Relaxed structures from a DFT study of an interstitial O2 molecule in amorphous In-Ga-Zn oxide (In:Ga:Zn = 1:3:6)

They can include metastable forms and reference structures, such as a clean host or a free molecule. Learned potentials proposed many of the starting structures, and made any amorphous part.

A periodic cell (Ga21In7O86Zn42, net moment 2 μB), relaxed in r2SCAN:
156
Lattice="12.4301 0 0 0 12.4301 0 0 0 12.4301" pbc="T T T"
Ga 8.226 9.508 0.127
O 0.556 4.348 0.245
Ga 3.663 8.807 0.34
Zn 5.642 11.456 0.335
Zn 6.256 6.857 0.42
Zn 3.306 1.488 0.476
O 7.581 11.106 0.83
Zn 5.12 4.147 0.856
O 3.468 5.218 0.895
O 5.092 9.756 1.028
Zn 11.364 3.443 1.098
Ga 8.828 12.428 1.158
Zn 11.279 8.593 1.347
O 4.471 0.221 1.397
Ga 1.929 4.319 1.434
O 9.347 8.887 1.416
O 11.51 6.553 1.481
Zn 9.595 5.888 1.662
O 0.672 9.893 1.692
O 2.502 2.642 1.825
O 2.783 8.169 1.796
O 10.631 12.147 1.817
O 9.674 3.912 2.04
O 7.853 1.229 2.067
O 5.698 6.306 2.139
Zn 5.932 1.157 2.204
O 5.894 3.127 2.277
Zn 7.942 3.156 2.471
Zn 0.104 11.562 2.541
O 1.699 0.194 2.729
O 12.255 2.881 2.748
In 3.575 6.47 2.777
O 1.651 5.404 2.917
Zn 5.202 9.392 2.885
Zn 0.193 6.815 3.081
Ga 1.902 9.317 3.102
Zn 3.549 12.216 3.125
Ga 1.323 1.926 3.156
O 8.47 6.481 3.252
O 11.223 8.295 3.441
O 6.346 11.347 3.405
In 9.124 8.586 3.501
O 7.551 11.352 3.524
Ga 6.499 7.047 3.589
O 3.493 10.319 3.648
Zn 10.634 3.271 3.674
Zn 10.297 12.414 3.747
O 7.052 8.838 3.806
O 4.619 7.823 4.017
O 4.945 0.94 4.124
O 1.603 7.772 4.163
O 0.704 10.41 4.24
In 5.209 3.19 4.27
O 9.736 1.714 4.442
O 7.414 3.658 4.389
O 4.104 4.94 4.434
O 12.13 0.512 4.556
O 2.186 2.591 4.642
Zn 2.158 4.482 4.593
O 9.841 10.721 4.627
O 10.508 4.623 5.073
In 8.477 5.356 5.104
Zn 3.892 9.221 5.25
In 11.442 9.407 5.192
Zn 8.085 2.136 5.386
O 6.665 6.51 5.362
Ga 0.882 11.835 5.402
O 9.365 8.159 5.694
O 7.429 0.358 5.796
Ga 5.623 0.587 5.873
Zn 11.017 1.416 5.867
O 0.972 5.143 5.938
Zn 7.252 8.455 5.948
Zn 4.919 5.912 5.987
Zn 1.438 7.025 5.962
Zn 8.698 11.351 6.104
O 2.162 0.275 6.327
O 5.377 2.399 6.264
Ga 11.824 4.381 6.316
Zn 2.106 2.193 6.501
O 12.19 7.977 6.603
O 5.359 8.919 6.55
O 12.304 10.871 6.736
O 2.682 9.647 6.793
O 12.151 2.608 6.894
O 3.239 6.507 6.883
O 8.638 5.808 7.141
O 10.031 0.238 7.171
O 8.443 2.789 7.176
O 7.808 10.011 7.201
In 10.322 7.103 7.259
O 5.029 11.97 7.283
Zn 3.091 11.483 7.453
O 3.086 3.45 7.618
Zn 3.952 8.192 7.645
Zn 0.915 9.35 7.554
O 5.536 5.006 7.686
Ga 4.997 3.268 7.829
Zn 5.962 10.283 7.81
O 11.126 5.128 7.892
Ga 8.758 1.294 8.148
Ga 11.332 11.673 8.116
Zn 9.209 4.196 8.235
Ga 2.848 5.218 8.232
Zn 7.047 6.011 8.39
Ga 11.839 2.188 8.717
O 1.311 6.199 8.748
O 10.465 10.349 8.91
O 7.552 0.307 9.014
O 12.428 0.471 8.974
O 6.869 7.831 9.041
In 8.559 9.295 9.008
O 10.048 2.309 9.228
O 9.975 7.753 9.241
Zn 5.279 0.088 9.27
Ga 12.318 5.197 9.345
O 5.181 2.2 9.358
O 3.427 8.252 9.422
O 0.724 9.091 9.412
O 3.152 11.899 9.364
O 0.422 3.447 9.554
O 8.292 5.114 9.709
O 5.497 10.135 9.766
O 3.476 4.838 9.934
Ga 1.744 7.664 9.914
Zn 3.482 10.125 10.024
Zn 11.317 9.088 10.109
Zn 1.556 0.122 10.292
Zn 3.511 2.996 10.412
Ga 5.894 8.438 10.494
Zn 9.628 6.404 10.629
O 11.475 5.909 10.732
Zn 7.963 11.948 10.715
O 8.603 10.154 10.865
Ga 6.12 2.011 11.069
O 6.048 0.162 11.189
O 2.225 1.753 11.216
Zn 9.582 2.181 11.15
O 7.744 2.813 11.393
Zn 0.662 2.867 11.416
Ga 7.679 4.678 11.406
Zn 3.528 5.98 11.479
O 1.797 6.986 11.584
O 4.634 7.628 11.691
O 0.439 11.777 11.71
O 9.38 0.348 11.844
O 2.62 9.932 11.77
O 6.02 5.17 11.889
O 7.152 8.201 11.883
O 11.865 8.929 11.927
O 11.336 2.203 12.023
O 4.703 2.649 12.028
Zn 11.335 0.24 12.311
O 8.873 5.76 12.299
Zn 0.12 6.324 12.284
Ga 0.846 10.071 12.253

A periodic cell (Ga21In7O86Zn42, net moment 2 μB), relaxed in HSE06:
156
Lattice="12.4301 0 0 0 12.4301 0 0 0 12.4301" pbc="T T T"
Ga 8.214 9.512 0.134
O 0.562 4.344 0.253
Ga 3.661 8.803 0.33
Zn 5.638 11.462 0.338
Zn 6.239 6.848 0.408
Zn 3.315 1.494 0.47
Zn 5.125 4.134 0.845
O 7.579 11.116 0.82
O 3.479 5.214 0.888
O 5.081 9.758 1.017
Zn 11.381 3.418 1.112
Ga 8.827 0.002 1.151
Zn 11.256 8.597 1.34
O 4.48 0.228 1.402
Ga 1.942 4.324 1.429
O 9.328 8.896 1.427
O 11.512 6.565 1.478
Zn 9.6 5.872 1.651
O 0.691 9.903 1.704
O 2.496 2.645 1.813
O 2.812 8.173 1.805
O 10.621 12.145 1.822
O 9.682 3.905 2.038
O 7.851 1.228 2.053
O 5.69 6.336 2.142
Zn 5.928 1.178 2.215
O 5.898 3.143 2.289
Zn 7.952 3.144 2.481
Zn 0.121 11.563 2.569
O 1.707 0.203 2.751
O 12.263 2.88 2.764
In 3.587 6.465 2.77
O 1.676 5.411 2.905
Zn 5.15 9.351 2.861
Zn 0.195 6.822 3.072
Ga 1.904 9.316 3.106
Zn 3.56 12.218 3.129
Ga 1.336 1.935 3.153
O 8.466 6.464 3.251
O 11.208 8.308 3.436
In 9.12 8.55 3.501
O 6.379 11.323 3.457
O 7.566 11.324 3.507
Ga 6.499 7.045 3.595
Zn 10.633 3.275 3.676
O 3.49 10.315 3.655
O 7.06 8.821 3.811
Zn 10.289 12.41 3.751
O 4.609 7.812 4.028
O 4.955 0.955 4.135
O 1.585 7.777 4.154
In 5.235 3.195 4.277
O 0.704 10.404 4.257
O 9.743 1.717 4.444
O 7.423 3.652 4.397
O 4.118 4.927 4.428
O 12.12 0.49 4.561
O 2.18 2.598 4.64
Zn 2.166 4.485 4.583
O 9.846 10.727 4.655
O 10.496 4.626 5.074
In 8.472 5.354 5.101
In 11.433 9.412 5.179
Zn 3.896 9.225 5.258
Zn 8.101 2.132 5.4
O 6.665 6.498 5.356
Ga 0.867 11.828 5.416
O 9.364 8.152 5.687
O 7.429 0.355 5.795
Ga 5.633 0.599 5.879
Zn 11.017 1.404 5.869
O 0.95 5.147 5.902
Zn 7.248 8.459 5.94
Zn 4.914 5.908 5.983
Zn 1.422 7.02 5.951
Zn 8.702 11.356 6.13
O 2.147 0.27 6.332
O 5.382 2.408 6.265
Ga 11.815 4.386 6.308
Zn 2.13 2.188 6.489
O 12.172 7.985 6.585
O 5.356 8.915 6.56
O 12.291 10.871 6.748
O 2.677 9.644 6.8
O 12.126 2.62 6.892
O 3.234 6.503 6.881
O 8.64 5.814 7.128
O 10.034 0.246 7.189
O 8.451 2.789 7.185
In 10.315 7.11 7.246
O 7.815 10.002 7.217
O 5.032 11.974 7.28
Zn 3.096 11.485 7.446
Zn 0.9 9.348 7.546
O 3.092 3.454 7.617
Zn 3.935 8.188 7.645
O 5.531 5.011 7.69
Ga 4.999 3.275 7.826
Zn 5.966 10.282 7.808
O 11.127 5.146 7.879
Ga 11.329 11.676 8.128
Ga 8.77 1.305 8.163
Zn 9.209 4.207 8.222
Ga 2.861 5.22 8.234
Zn 7.049 6.017 8.389
Ga 11.836 2.192 8.708
O 1.318 6.188 8.746
O 10.454 10.377 8.944
O 7.564 0.334 9.03
O 12.424 0.48 8.973
In 8.568 9.295 9.013
O 6.886 7.835 9.057
O 10.056 2.315 9.232
O 9.977 7.762 9.218
Zn 5.238 0.085 9.28
Ga 12.318 5.199 9.328
O 5.181 2.204 9.351
O 3.407 8.244 9.419
O 0.712 9.072 9.401
O 3.146 11.887 9.363
O 0.403 3.452 9.553
O 8.293 5.115 9.702
O 5.484 10.123 9.761
O 3.478 4.839 9.932
Ga 1.734 7.656 9.911
Zn 3.474 10.111 10.026
Zn 11.321 9.094 10.111
Zn 1.554 0.132 10.295
Zn 3.527 2.996 10.409
Ga 5.91 8.447 10.5
Zn 9.636 6.394 10.605
O 11.486 5.926 10.709
Zn 7.959 11.944 10.714
O 8.571 10.141 10.863
Ga 6.132 2.005 11.048
Zn 9.589 2.168 11.148
O 6.038 0.162 11.178
O 2.226 1.765 11.211
O 7.747 2.813 11.374
Zn 0.655 2.872 11.412
Ga 7.692 4.674 11.398
Zn 3.52 5.988 11.474
O 1.789 6.984 11.578
O 4.634 7.633 11.676
O 0.447 11.784 11.722
O 9.382 0.342 11.843
O 2.609 9.919 11.77
O 6.042 5.16 11.896
O 7.14 8.207 11.901
O 11.858 8.962 11.937
O 11.339 2.196 12.032
O 4.721 2.638 12.018
Zn 11.335 0.236 12.326
O 8.89 5.747 12.283
Zn 0.114 6.307 12.278
Ga 0.847 10.082 12.269

A periodic cell (Ga21In7O86Zn42, charge -1, net moment 1 μB), relaxed in r2SCAN:
156
Lattice="12.4301 0 0 0 12.4301 0 0 0 12.4301" pbc="T T T"
Ga 8.211 9.503 0.141
O 0.583 4.362 0.228
Ga 3.604 8.757 0.267
Zn 5.633 11.469 0.274
Zn 6.22 6.854 0.432
Zn 3.337 1.495 0.476
Zn 5.144 4.131 0.876
O 3.505 5.225 0.891
O 5.043 9.753 0.874
O 7.549 11.072 0.905
Zn 11.372 3.483 1.079
Ga 8.812 12.378 1.214
Zn 11.309 8.588 1.338
O 4.508 0.224 1.38
Ga 1.961 4.335 1.418
O 9.385 8.898 1.385
O 11.528 6.544 1.474
Zn 9.598 5.901 1.663
O 0.628 9.888 1.678
O 2.508 2.651 1.81
O 2.749 8.152 1.751
O 10.635 12.139 1.834
O 9.668 3.913 2.019
O 7.908 1.156 2.211
O 5.942 3.074 2.247
O 5.717 6.313 2.165
Zn 5.993 1.028 2.349
Zn 7.948 3.131 2.451
Zn 0.072 11.556 2.569
O 1.661 0.214 2.663
O 12.251 2.91 2.727
Zn 5.113 9.54 2.745
In 3.591 6.521 2.792
O 1.676 5.405 2.904
Ga 1.309 1.939 3.128
Zn 0.203 6.802 3.077
Ga 1.855 9.305 3.083
Zn 3.516 12.241 3.073
O 8.511 6.514 3.235
O 11.255 8.298 3.443
In 9.175 8.62 3.475
Ga 6.497 7.165 3.576
O 3.348 10.348 3.563
O 6.011 11.152 3.628
Zn 10.237 0.038 3.748
Zn 10.644 3.324 3.664
O 4.682 7.976 3.918
O 7.184 8.88 3.877
O 4.89 1.051 4.072
O 1.635 7.742 4.13
In 5.231 3.209 4.244
O 0.645 10.398 4.238
O 7.421 3.7 4.373
O 4.122 4.971 4.426
O 12.135 0.505 4.537
O 9.763 1.78 4.454
O 2.15 2.61 4.62
Zn 2.174 4.498 4.583
O 9.789 10.751 4.566
O 5.587 11.063 4.886
O 10.525 4.683 5.056
In 8.478 5.402 5.075
Zn 4.053 9.418 5.208
In 11.398 9.42 5.218
O 6.672 6.553 5.331
Zn 8.097 2.203 5.382
Ga 0.885 11.824 5.389
O 9.473 8.24 5.735
O 7.488 0.444 5.833
Ga 5.655 0.493 5.779
Zn 11.049 1.42 5.852
O 0.984 5.148 5.933
Zn 1.453 7.033 5.939
Zn 7.269 8.52 5.919
Zn 4.96 5.927 5.993
Zn 8.642 11.357 6.033
O 5.377 2.348 6.236
O 2.211 0.254 6.262
Ga 11.83 4.396 6.304
Zn 2.273 2.156 6.449
O 12.242 7.99 6.598
O 5.372 8.836 6.6
O 2.724 9.698 6.741
O 12.302 10.884 6.739
O 12.106 2.636 6.897
O 3.25 6.477 6.861
O 10.046 0.251 7.144
O 8.659 5.847 7.118
O 8.423 2.84 7.191
O 7.793 10.039 7.199
In 10.367 7.118 7.263
O 5.072 12.005 7.351
Zn 0.971 9.38 7.523
Zn 3.124 11.523 7.477
O 3.142 3.427 7.609
Zn 3.884 8.194 7.6
O 5.589 5.001 7.66
Ga 5.071 3.256 7.789
Zn 5.922 10.239 7.821
O 11.14 5.146 7.892
Ga 8.781 1.314 8.093
Ga 11.324 11.69 8.11
Zn 9.222 4.232 8.227
Ga 2.865 5.196 8.212
Zn 7.073 6.042 8.373
Ga 11.833 2.205 8.708
O 1.343 6.188 8.746
O 10.452 10.393 8.944
O 7.634 0.299 9.011
O 12.412 0.489 8.967
In 8.562 9.323 8.999
O 6.908 7.841 9.068
Zn 5.564 0.175 9.167
O 10.043 2.313 9.228
O 9.982 7.779 9.234
Ga 12.342 5.201 9.34
O 5.262 2.233 9.352
O 3.423 8.28 9.397
O 0.709 9.068 9.364
O 3.04 11.881 9.357
O 0.43 3.45 9.553
O 8.308 5.137 9.705
O 5.512 10.132 9.792
O 3.498 4.808 9.909
Ga 1.757 7.677 9.901
Zn 3.503 10.162 10.007
Zn 11.327 9.095 10.089
Zn 1.511 0.115 10.299
Zn 3.522 2.955 10.366
Ga 5.91 8.44 10.507
Zn 9.651 6.43 10.618
O 11.498 5.928 10.718
Zn 8.02 11.969 10.735
O 8.573 10.155 10.878
Ga 6.138 2.049 11.1
O 6.111 0.197 11.17
O 2.232 1.745 11.213
Zn 9.593 2.177 11.15
O 7.769 2.834 11.422
Zn 0.681 2.865 11.416
Ga 7.71 4.701 11.409
Zn 3.542 5.935 11.457
O 1.828 6.98 11.565
O 4.634 7.588 11.653
O 2.57 9.904 11.72
O 0.393 11.782 11.715
O 9.365 0.364 11.91
O 6.049 5.159 11.907
O 7.153 8.181 11.908
O 11.881 8.895 11.9
O 11.346 2.218 12.022
O 4.693 2.67 12.008
Ga 0.82 10.081 12.243
O 8.924 5.766 12.285
Zn 0.14 6.345 12.272
Zn 11.328 0.268 12.375

A periodic cell (Ga21In7O86Zn42, charge -1, net moment 1 μB), relaxed in HSE06:
156
Lattice="12.4301 0 0 0 12.4301 0 0 0 12.4301" pbc="T T T"
Ga 8.21 9.503 0.146
O 0.59 4.362 0.237
Ga 3.601 8.751 0.258
Zn 5.631 11.474 0.27
Zn 6.211 6.845 0.423
Zn 3.336 1.499 0.463
Zn 5.151 4.119 0.865
O 3.519 5.221 0.885
O 5.027 9.76 0.861
O 7.553 11.082 0.881
Zn 11.39 3.468 1.097
Ga 8.812 12.38 1.212
Zn 11.292 8.595 1.337
O 4.509 0.231 1.375
Ga 1.976 4.344 1.412
O 9.371 8.908 1.401
O 11.534 6.557 1.474
Zn 9.601 5.894 1.659
O 0.635 9.891 1.688
O 2.498 2.654 1.79
O 2.773 8.155 1.759
O 10.625 12.138 1.843
O 9.675 3.91 2.019
O 7.903 1.154 2.198
O 5.716 6.345 2.171
O 5.945 3.086 2.258
Zn 5.985 1.045 2.351
Zn 7.957 3.118 2.465
Zn 0.082 11.555 2.59
O 1.658 0.228 2.677
Zn 5.052 9.534 2.729
O 12.26 2.921 2.752
In 3.608 6.519 2.781
O 1.706 5.416 2.891
Ga 1.321 1.953 3.122
Zn 0.206 6.806 3.071
Ga 1.85 9.302 3.087
Zn 3.513 12.244 3.065
O 8.514 6.508 3.238
O 11.243 8.308 3.445
In 9.175 8.597 3.482
Ga 6.491 7.179 3.587
O 3.333 10.35 3.566
O 5.987 11.131 3.635
Zn 10.635 3.325 3.667
Zn 10.23 0.029 3.756
O 4.674 7.977 3.922
O 7.202 8.87 3.898
O 4.897 1.062 4.079
O 1.618 7.747 4.124
In 5.252 3.213 4.248
O 0.641 10.394 4.252
O 7.427 3.693 4.386
O 4.137 4.96 4.42
O 12.126 0.487 4.546
O 9.764 1.778 4.455
O 2.164 2.619 4.609
Zn 2.18 4.505 4.574
O 9.793 10.752 4.592
O 5.575 11.062 4.869
O 10.505 4.682 5.059
In 8.47 5.404 5.068
Zn 4.046 9.412 5.216
In 11.392 9.421 5.213
O 6.67 6.544 5.326
Zn 8.11 2.198 5.401
Ga 0.877 11.818 5.398
O 9.485 8.242 5.739
O 7.481 0.438 5.819
Ga 5.658 0.494 5.774
Zn 11.047 1.41 5.852
O 0.956 5.154 5.893
Zn 1.436 7.029 5.933
Zn 7.266 8.521 5.923
Zn 4.957 5.921 5.99
Zn 8.636 11.356 6.052
O 2.218 0.244 6.246
O 5.364 2.349 6.237
Ga 11.814 4.405 6.297
Zn 2.36 2.139 6.417
O 12.232 7.999 6.591
O 5.366 8.823 6.611
O 2.718 9.689 6.744
O 12.298 10.889 6.749
O 12.053 2.656 6.899
O 3.243 6.464 6.86
O 8.661 5.855 7.104
O 10.046 0.258 7.156
O 8.413 2.834 7.21
O 7.793 10.03 7.217
In 10.362 7.127 7.257
O 5.081 12.003 7.348
Zn 0.957 9.383 7.523
Zn 3.128 11.522 7.471
O 3.157 3.425 7.615
Zn 3.863 8.185 7.599
O 5.594 5.005 7.662
Ga 5.083 3.264 7.788
Zn 5.917 10.22 7.83
O 11.141 5.168 7.881
Ga 8.804 1.325 8.114
Ga 11.319 11.693 8.115
Zn 9.216 4.245 8.211
Ga 2.878 5.194 8.217
Zn 7.079 6.053 8.374
Ga 11.826 2.213 8.7
O 1.352 6.172 8.748
O 7.666 0.298 9.019
O 12.392 0.5 8.967
In 8.571 9.323 9.003
O 10.447 10.407 8.959
Zn 5.631 0.199 9.134
O 6.922 7.848 9.085
O 10.047 2.321 9.238
O 9.982 7.785 9.217
O 5.285 2.239 9.343
Ga 12.34 5.205 9.325
O 2.981 11.84 9.342
O 3.411 8.269 9.396
O 0.698 9.041 9.358
O 0.408 3.456 9.553
O 8.311 5.139 9.7
O 5.5 10.121 9.797
O 3.506 4.802 9.908
Ga 1.753 7.668 9.9
Zn 3.494 10.151 10.01
Zn 11.329 9.097 10.089
Zn 1.492 0.119 10.298
Zn 3.537 2.946 10.356
Ga 5.922 8.447 10.517
Zn 9.659 6.421 10.602
O 11.508 5.942 10.7
Zn 8.025 11.957 10.749
O 8.565 10.138 10.877
Ga 6.15 2.048 11.094
O 6.12 0.203 11.159
O 2.229 1.754 11.2
Zn 9.601 2.173 11.157
O 7.773 2.838 11.411
Zn 0.675 2.874 11.412
Ga 7.722 4.701 11.403
Zn 3.542 5.939 11.45
O 1.826 6.972 11.561
O 4.636 7.59 11.645
O 2.556 9.887 11.722
O 0.397 11.786 11.735
O 9.37 0.364 11.913
O 6.069 5.15 11.914
O 7.142 8.191 11.926
O 11.871 8.92 11.908
O 11.35 2.216 12.037
O 4.704 2.66 11.996
O 8.934 5.76 12.275
Zn 0.136 6.332 12.267
Ga 0.817 10.086 12.256
Zn 11.327 0.268 12.39

A periodic cell (Ga21In7O86Zn42, charge -2), relaxed in r2SCAN:
156
Lattice="12.4301 0 0 0 12.4301 0 0 0 12.4301" pbc="T T T"
Ga 8.272 9.447 0.063
Zn 5.456 11.563 0.113
O 0.539 4.347 0.222
Zn 6.231 6.867 0.437
Ga 3.733 8.845 0.4
Zn 3.338 1.538 0.487
Zn 5.124 4.121 0.906
O 3.481 5.216 0.89
O 5.177 9.867 0.886
O 7.61 10.995 0.943
Zn 11.348 3.425 1.077
Ga 8.84 12.378 1.172
O 9.384 8.816 1.347
O 4.478 0.247 1.383
Ga 1.928 4.335 1.4
Zn 11.332 8.598 1.378
O 11.528 6.549 1.476
Zn 9.616 5.865 1.648
O 0.672 9.876 1.726
O 2.486 2.66 1.825
O 2.83 8.199 1.819
O 10.634 12.12 1.821
O 9.648 3.875 2.015
O 7.912 1.18 2.098
O 5.667 6.345 2.153
O 5.898 3.012 2.255
Zn 6.362 10.114 2.346
Zn 6.013 0.916 2.445
Zn 7.896 3.131 2.412
Zn 0.067 11.538 2.606
O 1.648 0.198 2.7
O 12.209 2.84 2.724
In 3.539 6.502 2.808
O 1.635 5.392 2.883
Ga 1.303 1.927 3.135
Zn 0.181 6.797 3.09
Zn 3.516 12.174 3.073
O 8.518 6.456 3.215
Ga 1.904 9.322 3.178
In 9.137 8.507 3.45
O 11.214 8.284 3.47
Ga 6.366 7.154 3.616
O 7.09 8.854 3.597
O 6.63 11.575 3.584
Zn 10.597 3.234 3.653
O 3.358 10.367 3.684
Zn 10.185 12.416 3.761
O 4.788 1.024 4.108
O 1.578 7.735 4.121
In 5.168 3.164 4.239
O 7.381 3.733 4.333
O 4.591 7.595 4.273
O 0.588 10.384 4.285
O 4.072 4.892 4.401
O 9.628 10.652 4.445
O 9.682 1.724 4.487
O 12.029 0.439 4.566
Zn 2.139 4.479 4.573
O 2.065 2.594 4.66
Zn 4.526 9.48 4.889
O 5.987 11.115 4.867
O 10.479 4.569 5.067
In 8.493 5.395 5.068
In 11.301 9.431 5.236
Zn 8.056 2.307 5.393
O 6.749 6.595 5.373
Zn 8.064 11.102 5.497
Ga 0.81 11.798 5.455
O 9.373 8.144 5.73
Ga 5.584 0.453 5.757
O 0.908 5.213 5.823
Zn 4.836 6.111 5.837
Zn 11.005 1.42 5.888
Zn 1.411 7.085 5.948
O 7.498 0.482 6.011
O 5.417 2.337 6.217
Zn 7.275 8.32 6.209
Ga 11.823 4.392 6.292
O 2.014 0.31 6.409
Zn 1.985 2.235 6.533
O 12.153 8.007 6.615
O 5.348 8.942 6.576
O 3.184 6.558 6.841
O 2.536 9.777 6.833
O 12.139 10.888 6.763
O 12.194 2.634 6.882
O 8.659 5.733 7.146
O 7.774 10.016 7.156
O 10.089 0.448 7.314
O 8.237 2.76 7.278
In 10.333 7.057 7.287
O 4.979 12.003 7.306
Zn 3.739 8.356 7.466
Zn 3.046 11.532 7.476
O 3.094 3.478 7.584
O 5.459 5.062 7.592
Zn 0.823 9.407 7.586
Ga 8.343 0.986 7.694
Ga 5.016 3.28 7.722
Zn 5.925 10.315 7.844
O 11.187 5.158 7.871
Ga 2.954 5.27 8.205
Ga 11.261 11.754 8.179
Zn 9.164 4.088 8.316
Zn 7.01 5.988 8.336
Ga 11.814 2.243 8.72
O 1.369 6.197 8.735
O 7.419 0.098 8.934
O 12.403 0.523 9.037
O 6.901 7.85 8.98
In 8.579 9.372 8.967
O 10.457 10.424 9.037
Zn 5.262 0.165 9.218
O 9.964 7.8 9.233
O 5.198 2.265 9.315
O 10.147 2.663 9.312
Ga 12.38 5.186 9.319
O 3.449 8.262 9.353
O 0.72 9.08 9.444
O 3.16 11.92 9.416
O 0.533 3.453 9.523
O 8.222 5.168 9.703
O 5.5 10.13 9.808
O 3.542 4.88 9.921
Ga 1.784 7.662 9.889
Zn 3.482 10.114 10.015
Zn 11.332 9.078 10.135
Zn 1.544 0.141 10.308
Zn 3.477 3.027 10.356
Ga 5.911 8.421 10.456
Zn 9.644 6.385 10.567
O 11.513 5.96 10.667
Zn 7.962 12.013 10.679
O 8.502 10.188 10.844
Ga 6.099 2.112 11.043
Zn 9.605 2.168 11.08
O 6.068 0.258 11.151
O 2.236 1.773 11.219
O 7.753 2.821 11.378
Zn 0.646 2.859 11.39
Ga 7.707 4.689 11.416
Zn 3.535 5.994 11.49
O 1.804 6.979 11.563
O 4.648 7.647 11.694
O 0.447 11.757 11.726
O 9.354 0.338 11.847
O 7.189 8.13 11.842
O 2.659 9.932 11.801
O 11.352 2.159 12.032
O 4.668 2.709 11.985
O 6.064 5.152 11.966
O 11.894 8.926 11.95
Zn 11.349 0.224 12.348
O 8.98 5.704 12.261
Zn 0.113 6.337 12.258
Ga 0.883 10.063 12.289

A periodic cell (Ga21In7O86Zn42, charge -2), relaxed in HSE06:
156
Lattice="12.4301 0 0 0 12.4301 0 0 0 12.4301" pbc="T T T"
Ga 8.272 9.45 0.065
Zn 5.444 11.575 0.121
O 0.547 4.341 0.232
Zn 6.224 6.854 0.426
Ga 3.74 8.849 0.404
Zn 3.337 1.548 0.484
Zn 5.131 4.11 0.898
O 3.492 5.214 0.882
O 5.176 9.874 0.886
O 7.617 10.999 0.935
Zn 11.363 3.402 1.088
Ga 8.84 12.383 1.163
O 4.474 0.257 1.388
Ga 1.942 4.342 1.396
Zn 11.319 8.603 1.372
O 9.373 8.824 1.355
O 11.535 6.561 1.473
Zn 9.623 5.858 1.642
O 0.685 9.883 1.737
O 2.481 2.667 1.819
O 2.849 8.2 1.825
O 10.625 12.12 1.822
O 9.656 3.873 2.01
O 7.908 1.178 2.084
O 5.669 6.36 2.155
O 5.901 3.023 2.27
Zn 6.382 10.112 2.336
Zn 7.905 3.12 2.419
Zn 6.007 0.929 2.454
Zn 0.083 11.54 2.627
O 1.652 0.211 2.719
O 12.212 2.838 2.739
In 3.558 6.501 2.794
O 1.665 5.404 2.873
Ga 1.313 1.939 3.134
Zn 0.189 6.803 3.081
Zn 3.519 12.176 3.08
O 8.53 6.453 3.221
Ga 1.911 9.321 3.182
O 11.201 8.295 3.469
In 9.136 8.493 3.452
Ga 6.361 7.158 3.621
O 7.097 8.845 3.588
O 6.602 11.568 3.584
Zn 10.591 3.239 3.653
O 3.356 10.368 3.693
Zn 10.18 12.408 3.76
O 4.8 1.037 4.123
O 1.566 7.743 4.117
In 5.195 3.17 4.25
O 7.394 3.732 4.341
O 4.588 7.588 4.269
O 0.588 10.378 4.3
O 4.088 4.881 4.397
O 9.687 1.722 4.484
O 9.627 10.648 4.463
O 12.014 0.414 4.575
Zn 2.151 4.484 4.564
O 2.058 2.603 4.66
Zn 4.533 9.475 4.886
O 6.009 11.128 4.85
O 10.466 4.566 5.072
In 8.491 5.398 5.066
In 11.297 9.429 5.225
Zn 8.073 2.306 5.401
O 6.748 6.59 5.364
Zn 8.072 11.095 5.529
Ga 0.794 11.788 5.469
O 9.371 8.144 5.73
Ga 5.598 0.458 5.761
O 0.889 5.213 5.791
Zn 4.83 6.107 5.833
Zn 11 1.41 5.89
Zn 1.398 7.077 5.939
O 7.504 0.481 6.02
O 5.43 2.344 6.221
Zn 7.275 8.31 6.213
Ga 11.817 4.395 6.284
O 1.995 0.306 6.413
Zn 1.982 2.232 6.525
O 12.137 8.009 6.601
O 5.345 8.931 6.578
O 3.177 6.552 6.841
O 12.12 10.882 6.769
O 12.179 2.64 6.877
O 2.529 9.778 6.852
O 8.659 5.744 7.135
O 7.774 10.003 7.177
O 10.086 0.451 7.325
O 8.248 2.758 7.278
In 10.327 7.062 7.28
O 4.983 12.001 7.298
Zn 3.727 8.352 7.467
Zn 3.046 11.54 7.471
O 3.095 3.481 7.581
O 5.456 5.061 7.598
Zn 0.807 9.404 7.581
Ga 8.344 0.992 7.7
Ga 5.011 3.284 7.719
Zn 5.919 10.303 7.841
O 11.189 5.172 7.856
Ga 2.958 5.269 8.206
Ga 11.252 11.753 8.184
Zn 9.164 4.089 8.311
Zn 7.011 5.987 8.342
Ga 11.807 2.241 8.71
O 1.37 6.186 8.734
O 7.417 0.128 8.945
O 12.394 0.524 9.034
O 6.912 7.85 8.998
In 8.586 9.361 8.973
O 10.444 10.437 9.051
Zn 5.256 0.167 9.213
O 9.968 7.803 9.219
O 5.197 2.268 9.311
O 10.15 2.665 9.309
Ga 12.377 5.184 9.303
O 3.432 8.255 9.352
O 0.709 9.062 9.434
O 3.156 11.91 9.415
O 0.515 3.454 9.516
O 8.226 5.165 9.7
O 5.491 10.12 9.803
O 3.539 4.881 9.919
Ga 1.773 7.654 9.884
Zn 3.475 10.103 10.02
Zn 11.335 9.09 10.137
Zn 1.545 0.149 10.309
Zn 3.492 3.027 10.355
Ga 5.923 8.431 10.466
Zn 9.65 6.376 10.555
O 11.515 5.953 10.654
Zn 7.953 12 10.68
O 8.486 10.174 10.84
Ga 6.106 2.104 11.03
O 6.062 0.257 11.15
Zn 9.609 2.159 11.073
O 2.234 1.785 11.215
O 7.753 2.822 11.362
Zn 0.638 2.867 11.382
Ga 7.717 4.684 11.411
Zn 3.53 6.006 11.484
O 1.794 6.973 11.554
O 4.65 7.655 11.69
O 0.457 11.764 11.737
O 9.352 0.333 11.842
O 2.655 9.924 11.809
O 7.181 8.141 11.859
O 11.352 2.156 12.034
O 4.682 2.7 11.979
O 6.082 5.141 11.97
O 11.889 8.96 11.958
Zn 0.109 6.316 12.25
O 8.979 5.704 12.255
Ga 0.887 10.073 12.304
Zn 11.347 0.221 12.351
